Relaxed crystal structures

Tl2SmCl5 (Pnma), relaxed in r2SCAN+rVV10:
{"group": "Pnma", "cell": {"a": 12.615, "b": 8.71, "c": 7.988}, "sites": [["Tl", "8d", 0.1696, 0.0109, 0.0678], ["Sm", "4c", 0.0065, 0.25, 0.5755], ["Cl", "4c", 0.0061, 0.25, 0.9207], ["Cl", "4c", 0.1873, 0.25, 0.3917], ["Cl", "4c", 0.2954, 0.25, 0.8473], ["Cl", "8d", 0.0691, 0.5456, 0.6709]]}

InSn2Cl5 (I4/mcm), relaxed in r2SCAN+rVV10:
{"group": "I4/mcm", "cell": {"a": 7.95, "c": 13.686}, "sites": [["In", "4a", 0, 0, 0.25], ["Sn", "8h", 0.1739, 0.6739, 0], ["Cl", "4c", 0, 0, 0], ["Cl", "16l", 0.1652, 0.6652, 0.3632]]}

CsHg2Cl5 (P21/m), relaxed in r2SCAN+rVV10:
{"group": "P2_1/m", "cell": {"a": 8.198, "b": 6.043, "c": 9.591, "beta": 102.54}, "sites": [["Cs", "2e", 0.0262, 0.25, 0.2181], ["Hg", "2e", 0.4641, 0.25, 0.8749], ["Hg", "2e", 0.648, 0.25, 0.4858], ["Cl", "2e", 0.1893, 0.25, 0.9033], ["Cl", "2e", 0.3672, 0.25, 0.5265], ["Cl", "2e", 0.5743, 0.25, 0.2004], ["Cl", "2e", 0.7394, 0.25, 0.8475], ["Cl", "2e", 0.9401, 0.25, 0.5602]]}

Hg2GaCl5 (Cmme), relaxed in r2SCAN+rVV10:
{"group": "Cmme", "cell": {"a": 12.407, "b": 11.493, "c": 7.402}, "sites": [["Ga", "4b", 0.25, 0, 0.5], ["Hg", "8m", 0, 0.0749, 0.1282], ["Cl", "4g", 0, 0.25, 0.3199], ["Cl", "16o", 0.1464, 0.1011, 0.6782]]}

Hg2GaCl5 (P2/c), relaxed in r2SCAN+rVV10:
{"group": "P2/c", "cell": {"a": 7.684, "b": 5.449, "c": 11.144, "beta": 112.22}, "sites": [["Hg", "4g", 0.484, 0.1583, 0.412], ["Ga", "2e", 0, 0.7251, 0.25], ["Cl", "2f", 0.5, 0.4594, 0.25], ["Cl", "4g", 0.168, 0.0378, 0.6768], ["Cl", "4g", 0.1713, 0.4999, 0.4152]]}

CsGe2Cl5 (Pmn21), relaxed in r2SCAN+rVV10:
{"group": "Pmn2_1", "cell": {"a": 15.591, "b": 5.607, "c": 5.566}, "sites": [["Cs", "2a", 0, 0.0689, 0], ["Ge", "4b", 0.1573, 0.5453, 0.4713], ["Cl", "2a", 0, 0.6252, 0.5318], ["Cl", "4b", 0.1437, 0.1401, 0.497], ["Cl", "4b", 0.145, 0.5627, 0.0513]]}

TlHg2Cl5 (P21/m), relaxed in r2SCAN+rVV10:
{"group": "P2_1/m", "cell": {"a": 8.073, "b": 5.921, "c": 9.348, "beta": 102.94}, "sites": [["Tl", "2e", 0.0017, 0.25, 0.2754], ["Hg", "2e", 0.3444, 0.25, 0.9936], ["Hg", "2e", 0.5588, 0.25, 0.622], ["Cl", "2e", 0.0455, 0.25, 0.9333], ["Cl", "2e", 0.2822, 0.25, 0.6596], ["Cl", "2e", 0.3941, 0.25, 0.2959], ["Cl", "2e", 0.6415, 0.25, 0.9888], ["Cl", "2e", 0.8316, 0.25, 0.5764]]}

CsI2Cl5 (P-1), relaxed in r2SCAN+rVV10:
{"group": "P-1", "cell": {"a": 7.034, "b": 7.467, "c": 12.441, "alpha": 112.6, "beta": 61.63, "gamma": 95.18}, "sites": [["Cs", "2i", 0.9472, 0.2899, 0.2422], ["I", "2i", 0.6045, 0.2236, 0.6859], ["I", "2i", 0.6299, 0.2469, 0.0394], ["Cl", "2i", 0.859, 0.223, 0.7917], ["Cl", "2i", 0.4256, 0.2555, 0.566], ["Cl", "2i", 0.2532, 0.1925, 0.873], ["Cl", "2i", 0.9603, 0.2601, 0.5121], ["Cl", "2i", 0.4214, 0.2585, 0.2676]]}

CsBr2Cl5 (P-1), relaxed in r2SCAN+rVV10:
{"group": "P-1", "cell": {"a": 6.854, "b": 7.157, "c": 11.905, "alpha": 109.73, "beta": 61.48, "gamma": 94.14}, "sites": [["Cs", "2i", 0.958, 0.2876, 0.2295], ["Br", "2i", 0.5869, 0.2327, 0.6896], ["Br", "2i", 0.5979, 0.2482, 0.0533], ["Cl", "2i", 0.8097, 0.2298, 0.809], ["Cl", "2i", 0.4182, 0.2556, 0.5659], ["Cl", "2i", 0.2353, 0.211, 0.8762], ["Cl", "2i", 0.942, 0.2583, 0.5183], ["Cl", "2i", 0.4195, 0.2573, 0.2755]]}

CsI2Cl5 (P21/m), relaxed in r2SCAN+rVV10:
{"group": "P2_1/m", "cell": {"a": 8.34, "b": 6.697, "c": 9.867, "beta": 109.07}, "sites": [["Cs", "2e", 0.081, 0.25, 0.2611], ["I", "2e", 0.3994, 0.25, 0.928], ["I", "2e", 0.6304, 0.25, 0.5787], ["Cl", "2e", 0.0862, 0.25, 0.8979], ["Cl", "2e", 0.3374, 0.25, 0.6406], ["Cl", "2e", 0.4697, 0.25, 0.189], ["Cl", "2e", 0.7085, 0.25, 0.9616], ["Cl", "2e", 0.8925, 0.25, 0.5198]]}

CsI2Cl5 (P21), relaxed in r2SCAN+rVV10:
{"group": "P2_1", "cell": {"a": 7.323, "b": 5.628, "c": 13.254, "beta": 95.38}, "sites": [["Cs", "2a", 0.3581, 0, 0.681], ["I", "2a", 0.8465, -0.2525, 0.5946], ["I", "2a", 0.8297, 0.2359, 0.851], ["Cl", "2a", 0.6597, 0.0334, 0.9697], ["Cl", "2a", 0.6558, 0.0278, 0.4858], ["Cl", "2a", 1.0436, 0.4492, 0.7136], ["Cl", "2a", 0.5545, 0.5007, 0.8034], ["Cl", "2a", 0.9025, 0.4735, 0.11]]}

Cs2BrCl5 (P21/m), relaxed in r2SCAN+rVV10:
{"group": "P2_1/m", "cell": {"a": 9.501, "b": 6.259, "c": 8.977, "beta": 88.05}, "sites": [["Cs", "2e", 0.826, 0.25, 0.4484], ["Cs", "2e", 0.3168, 0.25, 0.0413], ["Br", "2e", 0.3856, 0.25, 0.5692], ["Cl", "2e", 0.1862, 0.25, 0.3949], ["Cl", "2e", 0.5679, 0.25, 0.738], ["Cl", "2e", 0.8743, 0.25, 0.9402], ["Cl", "2e", 0.6763, 0.25, 0.1167], ["Cl", "2e", 0.0501, 0.25, 0.7712]]}

Cs2BrCl5 (P21/m), relaxed in r2SCAN:
{"group": "P2_1/m", "cell": {"a": 9.683, "b": 6.419, "c": 9.1, "beta": 88.37}, "sites": [["Cs", "2e", 0.8228, 0.25, 0.4495], ["Cs", "2e", 0.3156, 0.25, 0.0423], ["Br", "2e", 0.3809, 0.25, 0.5696], ["Cl", "2e", 0.1842, 0.25, 0.3978], ["Cl", "2e", 0.5617, 0.25, 0.7355], ["Cl", "2e", 0.8714, 0.25, 0.9367], ["Cl", "2e", 0.678, 0.25, 0.1107], ["Cl", "2e", 0.0453, 0.25, 0.7724]]}

Rb2BrCl5 (P21/m), relaxed in r2SCAN:
{"group": "P2_1/m", "cell": {"a": 9.5, "b": 6.079, "c": 8.642, "beta": 88.83}, "sites": [["Rb", "2e", 0.8263, 0.25, 0.4575], ["Rb", "2e", 0.3223, 0.25, 0.0366], ["Br", "2e", 0.3756, 0.25, 0.5599], ["Cl", "2e", 0.1718, 0.25, 0.3803], ["Cl", "2e", 0.5624, 0.25, 0.7318], ["Cl", "2e", 0.8714, 0.25, 0.9429], ["Cl", "2e", 0.6711, 0.25, 0.1236], ["Cl", "2e", 0.0506, 0.25, 0.7764]]}

Cs2ICl5 (P21/m), relaxed in r2SCAN:
{"group": "P2_1/m", "cell": {"a": 10.135, "b": 6.481, "c": 8.89, "beta": 86.73}, "sites": [["Cs", "2e", 0.8368, 0.25, 0.4454], ["Cs", "2e", 0.3213, 0.25, 0.035], ["I", "2e", 0.3817, 0.25, 0.5647], ["Cl", "2e", 0.1779, 0.25, 0.3942], ["Cl", "2e", 0.572, 0.25, 0.733], ["Cl", "2e", 0.8633, 0.25, 0.9456], ["Cl", "2e", 0.6708, 0.25, 0.1185], ["Cl", "2e", 0.0395, 0.25, 0.7834]]}

Rb2BrCl5 (P21/m), relaxed in r2SCAN+rVV10:
{"group": "P2_1/m", "cell": {"a": 9.378, "b": 5.939, "c": 8.498, "beta": 88.8}, "sites": [["Rb", "2e", 0.8287, 0.25, 0.4574], ["Rb", "2e", 0.3247, 0.25, 0.0364], ["Br", "2e", 0.3778, 0.25, 0.5581], ["Cl", "2e", 0.1712, 0.25, 0.376], ["Cl", "2e", 0.5662, 0.25, 0.7332], ["Cl", "2e", 0.874, 0.25, 0.9448], ["Cl", "2e", 0.67, 0.25, 0.1278], ["Cl", "2e", 0.0548, 0.25, 0.7751]]}

Rb2BrCl5 (R-3m), relaxed in r2SCAN+rVV10:
{"group": "R-3m", "cell": {"a": 5.901, "c": 22.693}, "sites": [["Rb", "6c", 0, 0, 0.25], ["Br", "3a", 0, 0, 0], ["Cl", "3b", 0, 0, 0.5], ["Cl", "6c", 0, 0, 0.1058], ["Cl", "6c", 0, 0, 0.3987]]}

Rb2BrCl5 (Pmc21), relaxed in r2SCAN+rVV10:
{"group": "Pmc2_1", "cell": {"a": 5.935, "b": 8.502, "c": 9.379}, "sites": [["Rb", "2a", 0, 0.2143, 0.827], ["Rb", "2b", 0.5, 0.2938, 0.1731], ["Br", "2a", 0, 0.3021, 0.38], ["Cl", "2a", 0, 0.1191, 0.1717], ["Cl", "2a", 0, 0.4829, 0.5682], ["Cl", "2b", 0.5, 0.1878, 0.6259], ["Cl", "2b", 0.5, 0.3702, 0.8295], ["Cl", "2b", 0.5, 0.023, 0.4466]]}

Rb2BrCl5 (Pmn21), relaxed in r2SCAN+rVV10:
{"group": "Pmn2_1", "cell": {"a": 5.932, "b": 9.351, "c": 8.524}, "sites": [["Rb", "2a", 0, 0.5697, 0.457], ["Rb", "2a", 0, 0.0834, 0.0365], ["Br", "2a", 0, 0.1247, 0.5515], ["Cl", "2a", 0, 0.9165, 0.3671], ["Cl", "2a", 0, 0.3139, 0.7304], ["Cl", "2a", 0, 0.6295, 0.937], ["Cl", "2a", 0, 0.4263, 0.1186], ["Cl", "2a", 0, 0.8087, 0.7703]]}
